Relaxed structures: Pm-3m NbO(100) on Cmcm HfGe2(010)

4 cells of NbO(100) on 5 of HfGe2(010), with [001] along [10-2]; the film is strained by +0.4% and −0.8% in the plane and +0.1% along its normal. The learned potential PET-MAD placed the film on the substrate, for up to three pairs of terminations. DFT then relaxed up to 6 Å on each side of the interface, with the rest of the substrate held and the rest of the film rigid, and the same atoms of each slab alone.

The interface (40 Ge, 20 Hf, 36 Nb and 36 O atoms), relaxed in r2SCAN+rVV10:
132
Lattice="-7.4656 3.7797 0 -3.7328 -7.5595 0 0 0 40.32" pbc="T T F"
Ge -6.532 -5.672 7.443
Ge -10.265 -1.893 7.443
Ge -6.532 -1.893 7.443
Ge -2.8 -1.893 7.443
Ge -6.532 1.887 7.443
Hf -8.401 -3.782 7.602
Hf -4.669 -3.782 7.602
Hf -8.401 -0.002 7.602
Hf -4.669 -0.002 7.602
Hf -0.936 -0.002 7.602
Ge -4.667 -5.672 9.573
Ge -8.4 -1.893 9.573
Ge -4.667 -1.893 9.573
Ge -0.935 -1.893 9.573
Ge -4.667 1.887 9.573
Hf -10.265 -3.784 10.297
Hf -6.532 -3.784 10.297
Hf -2.799 -3.784 10.297
Hf -6.532 -0.004 10.297
Hf -2.799 -0.004 10.297
Ge -6.532 -5.67 12.426
Ge -2.8 -5.67 12.426
Ge -8.399 -3.78 12.434
Ge -4.666 -3.78 12.434
Ge -6.532 -1.89 12.426
Ge -2.8 -1.89 12.426
Ge -8.399 0 12.434
Ge -4.666 0 12.434
Ge -0.933 0 12.434
Ge -6.532 1.89 12.426
Hf -4.666 -5.67 14.584
Hf -8.399 -1.89 14.584
Hf -4.666 -1.89 14.584
Hf -0.933 -1.89 14.584
Hf -4.666 1.89 14.584
Ge -10.265 -3.78 15.28
Ge -6.532 -3.78 15.28
Ge -2.8 -3.78 15.28
Ge -6.532 0 15.28
Ge -2.8 0 15.28
Ge -8.399 -3.779 17.037
Ge -4.664 -3.799 17.077
Ge -8.382 0 17.068
Ge -4.683 0.002 17.069
Ge -0.934 0.022 17.077
Hf -2.799 -1.888 17.712
Hf -6.545 -5.661 17.773
Hf -10.252 -1.895 17.773
Hf -6.535 -1.902 17.765
Hf -6.529 1.904 17.766
Ge -10.25 -3.847 19.879
Ge -6.546 -3.709 19.878
Ge -2.698 -3.723 19.873
Ge -4.616 -1.986 19.869
Ge -8.467 -1.913 19.893
Ge -0.982 -1.79 19.869
Ge -2.901 -0.053 19.874
Ge -4.597 1.915 19.892
Ge -4.666 -5.666 20.382
Ge -6.534 0.004 20.392
Nb -6.56 -4.716 22.341
Nb -3.772 -3.769 22.313
Nb -10.232 -2.832 22.34
Nb -4.64 -0.906 22.301
Nb -1.824 0.003 22.315
Nb -8.421 0.919 22.305
Nb -7.455 -1.883 22.359
Nb -5.606 1.898 22.356
O -5.606 -2.812 22.671
O -9.351 -0.944 22.674
O -3.711 0.958 22.674
O -7.457 2.825 22.673
Nb -4.664 -5.661 24.425
Nb -2.798 -1.882 24.447
Nb -6.53 0.008 24.43
O -6.517 -4.7 24.471
Nb -8.397 -3.772 24.456
O -3.722 -3.779 24.458
O -10.278 -2.846 24.47
O -7.482 -1.868 24.474
O -4.672 -0.948 24.455
O -1.873 0.015 24.459
O -8.39 0.962 24.457
O -5.579 1.883 24.474
Nb -3.731 -3.763 26.546
O -5.598 -2.827 26.516
O -9.331 -0.938 26.516
Nb -4.653 -0.939 26.543
Nb -1.865 -0.005 26.546
Nb -8.408 0.953 26.543
O -3.73 0.951 26.516
O -7.464 2.841 26.516
Nb -6.533 -4.721 26.555
Nb -10.261 -2.824 26.555
Nb -7.461 -1.886 26.559
Nb -5.6 1.899 26.559
Nb -4.662 -5.66 28.584
Nb -8.395 -3.771 28.584
Nb -2.796 -1.881 28.584
Nb -6.529 0.009 28.584
O -6.533 -4.719 28.654
O -3.732 -3.769 28.653
O -10.266 -2.829 28.654
O -7.465 -1.879 28.653
O -4.667 -0.94 28.654
O -1.865 0.01 28.653
O -8.399 0.95 28.654
O -5.598 1.9 28.653
O -5.596 -2.829 30.678
O -9.329 -0.939 30.678
O -3.73 0.951 30.678
O -7.463 2.841 30.678
Nb -6.525 -4.72 30.845
Nb -3.736 -3.783 30.85
Nb -10.258 -2.83 30.845
Nb -7.469 -1.893 30.85
Nb -4.659 -0.94 30.845
Nb -1.87 -0.003 30.85
Nb -8.392 0.95 30.845
Nb -5.603 1.887 30.85
Nb -4.66 -5.656 32.741
Nb -8.393 -3.766 32.741
Nb -2.794 -1.876 32.741
Nb -6.527 0.014 32.741
O -6.531 -4.719 32.873
O -3.732 -3.773 32.87
O -10.264 -2.829 32.873
O -7.465 -1.883 32.87
O -4.665 -0.939 32.873
O -1.866 0.007 32.87
O -8.398 0.951 32.873
O -5.599 1.897 32.87

The strained slab of Pm-3m NbO(100) alone (36 Nb and 36 O atoms), relaxed in r2SCAN+rVV10:
72
Lattice="-7.4656 3.7797 0 -3.7328 -7.5595 0 0 0 25.6" pbc="T T F"
O -5.593 -2.814 7.505
O -9.326 -0.925 7.509
O -3.727 0.965 7.509
O -7.459 2.855 7.508
Nb -6.55 -4.69 7.872
Nb -3.74 -3.784 7.917
Nb -10.234 -2.83 7.872
Nb -7.448 -1.851 7.917
Nb -4.636 -0.94 7.873
Nb -1.849 0.04 7.917
Nb -8.417 0.979 7.872
Nb -5.606 1.885 7.917
Nb -4.661 -5.649 9.837
Nb -8.393 -3.76 9.838
Nb -2.794 -1.869 9.838
Nb -6.527 0.02 9.837
O -6.529 -4.707 9.928
O -3.728 -3.761 9.94
O -10.26 -2.819 9.927
O -7.458 -1.869 9.94
O -4.66 -0.928 9.928
O -1.858 0.02 9.94
O -8.394 0.964 9.927
O -5.596 1.909 9.939
O -5.593 -2.817 11.966
O -9.326 -0.927 11.97
O -3.727 0.963 11.97
O -7.459 2.853 11.967
Nb -6.534 -4.705 12.068
Nb -3.728 -3.763 12.092
Nb -10.255 -2.817 12.068
Nb -7.458 -1.872 12.092
Nb -4.656 -0.928 12.068
Nb -1.859 0.017 12.092
Nb -8.4 0.965 12.068
Nb -5.595 1.907 12.092
Nb -4.659 -5.65 14.093
Nb -8.392 -3.76 14.093
Nb -2.792 -1.87 14.093
Nb -6.525 0.02 14.093
O -6.529 -4.709 14.162
O -3.728 -3.759 14.161
O -10.262 -2.819 14.162
O -7.461 -1.869 14.161
O -4.663 -0.929 14.162
O -1.862 0.021 14.161
O -8.396 0.961 14.162
O -5.595 1.911 14.161
O -5.593 -2.818 16.187
O -9.325 -0.928 16.187
O -3.726 0.961 16.187
O -7.459 2.851 16.187
Nb -6.522 -4.709 16.353
Nb -3.733 -3.772 16.358
Nb -10.255 -2.819 16.353
Nb -7.466 -1.882 16.358
Nb -4.656 -0.929 16.353
Nb -1.867 0.008 16.358
Nb -8.388 0.96 16.353
Nb -5.599 1.898 16.358
Nb -4.657 -5.645 18.249
Nb -8.39 -3.755 18.249
Nb -2.791 -1.865 18.249
Nb -6.523 0.025 18.249
O -6.528 -4.708 18.381
O -3.729 -3.762 18.378
O -10.261 -2.818 18.381
O -7.462 -1.872 18.378
O -4.662 -0.928 18.381
O -1.862 0.017 18.378
O -8.394 0.962 18.381
O -5.595 1.907 18.378

The interface (40 Ge, 20 Hf, 36 Nb and 36 O atoms), relaxed in r2SCAN+rVV10:
132
Lattice="-7.4656 3.7797 0 -3.7328 -7.5595 0 0 0 40.32" pbc="T T F"
Ge -6.533 -5.663 7.311
Ge -2.8 -5.663 7.311
Ge -8.396 -3.769 7.33
Ge -4.663 -3.769 7.33
Ge -6.533 -1.884 7.311
Ge -2.8 -1.884 7.311
Ge -8.396 0.011 7.33
Ge -4.663 0.011 7.33
Ge -0.93 0.011 7.33
Ge -6.533 1.896 7.311
Hf -4.666 -5.67 9.619
Hf -8.399 -1.89 9.619
Hf -4.666 -1.89 9.619
Hf -0.933 -1.89 9.619
Hf -4.666 1.889 9.619
Ge -10.265 -3.781 9.98
Ge -6.532 -3.781 9.98
Ge -2.8 -3.781 9.98
Ge -6.532 -0.002 9.98
Ge -2.8 -0.002 9.98
Ge -8.399 -3.78 11.874
Ge -4.666 -3.78 11.874
Ge -8.399 0 11.874
Ge -4.666 0 11.874
Ge -0.933 0 11.874
Hf -6.532 -5.67 12.57
Hf -2.8 -5.67 12.57
Hf -6.532 -1.89 12.57
Hf -2.8 -1.89 12.57
Hf -6.532 1.89 12.57
Ge -4.666 -5.67 14.727
Ge -10.265 -3.78 14.719
Ge -6.532 -3.78 14.719
Ge -2.8 -3.78 14.719
Ge -8.399 -1.89 14.727
Ge -4.666 -1.89 14.727
Ge -0.933 -1.89 14.727
Ge -6.532 0 14.719
Ge -2.8 0 14.719
Ge -4.666 1.89 14.727
Hf -4.676 -3.775 16.833
Hf -4.655 -0.004 16.832
Hf -8.399 -3.749 16.859
Hf -8.398 0 16.867
Hf -0.933 -0.03 16.858
Ge -6.508 -1.865 17.622
Ge -2.822 -1.915 17.622
Ge -6.532 -5.669 17.746
Ge -2.85 -5.702 17.693
Ge -6.483 1.922 17.694
Hf -2.898 -3.814 19.681
Hf -6.592 -3.69 19.704
Hf -2.735 -0.091 19.7
Hf -6.428 0.036 19.682
Hf -10.261 -3.782 19.891
Ge -8.387 -1.809 19.906
Ge -8.406 1.811 19.926
Ge -4.731 -5.623 20.05
Ge -4.663 -1.89 20.053
Ge -4.593 1.84 20.055
O -10.258 -3.783 22.245
Nb -5.291 -3.943 22.278
Nb -2.639 -2.539 22.277
Nb -9.592 -1.68 22.293
Nb -6.68 -1.248 22.275
Nb -4.029 0.157 22.279
Nb -7.189 1.673 22.298
Nb -4.859 -6.878 22.35
Nb -8.192 -4.47 22.355
O -4.66 -1.893 22.595
O -6.525 -5.674 22.729
O -8.392 -0.004 22.684
O -4.639 -6.645 24.493
O -8.408 -4.701 24.495
Nb -3.723 -4.725 24.51
O -5.585 -3.777 24.49
Nb -7.451 -2.828 24.517
O -2.788 -2.837 24.487
O -9.344 -1.906 24.475
Nb -1.866 -0.956 24.517
O -6.528 -0.949 24.487
O -3.731 -0.01 24.49
Nb -5.593 0.94 24.512
O -7.438 1.898 24.477
Nb -4.663 -6.633 26.57
O -6.524 -5.674 26.56
Nb -8.386 -4.715 26.571
O -10.257 -3.784 26.573
Nb -5.586 -3.786 26.57
Nb -2.789 -2.834 26.571
Nb -9.338 -1.889 26.563
O -4.658 -1.894 26.579
Nb -6.527 -0.955 26.571
O -8.391 -0.004 26.563
Nb -3.73 -0.003 26.57
Nb -7.444 1.88 26.564
Nb -3.723 -4.726 28.607
Nb -7.456 -2.837 28.607
Nb -1.857 -0.947 28.607
Nb -5.589 0.943 28.607
O -4.659 -6.615 28.675
O -8.392 -4.725 28.675
O -5.594 -3.785 28.676
O -2.792 -2.835 28.675
O -9.326 -1.896 28.676
O -6.525 -0.945 28.675
O -3.727 -0.006 28.676
O -7.46 1.884 28.676
O -6.523 -5.675 30.701
O -10.256 -3.785 30.701
O -4.657 -1.895 30.701
O -8.389 -0.005 30.701
Nb -4.663 -6.628 30.872
Nb -8.396 -4.739 30.872
Nb -5.586 -3.786 30.867
Nb -2.797 -2.849 30.872
Nb -9.319 -1.896 30.867
Nb -6.53 -0.959 30.872
Nb -3.72 -0.006 30.867
Nb -7.452 1.884 30.867
Nb -3.721 -4.722 32.763
Nb -7.454 -2.832 32.763
Nb -1.855 -0.942 32.763
Nb -5.587 0.948 32.763
O -4.659 -6.619 32.893
O -8.392 -4.729 32.893
O -5.592 -3.785 32.896
O -2.793 -2.839 32.893
O -9.325 -1.895 32.896
O -6.526 -0.949 32.893
O -3.726 -0.005 32.896
O -7.458 1.885 32.896
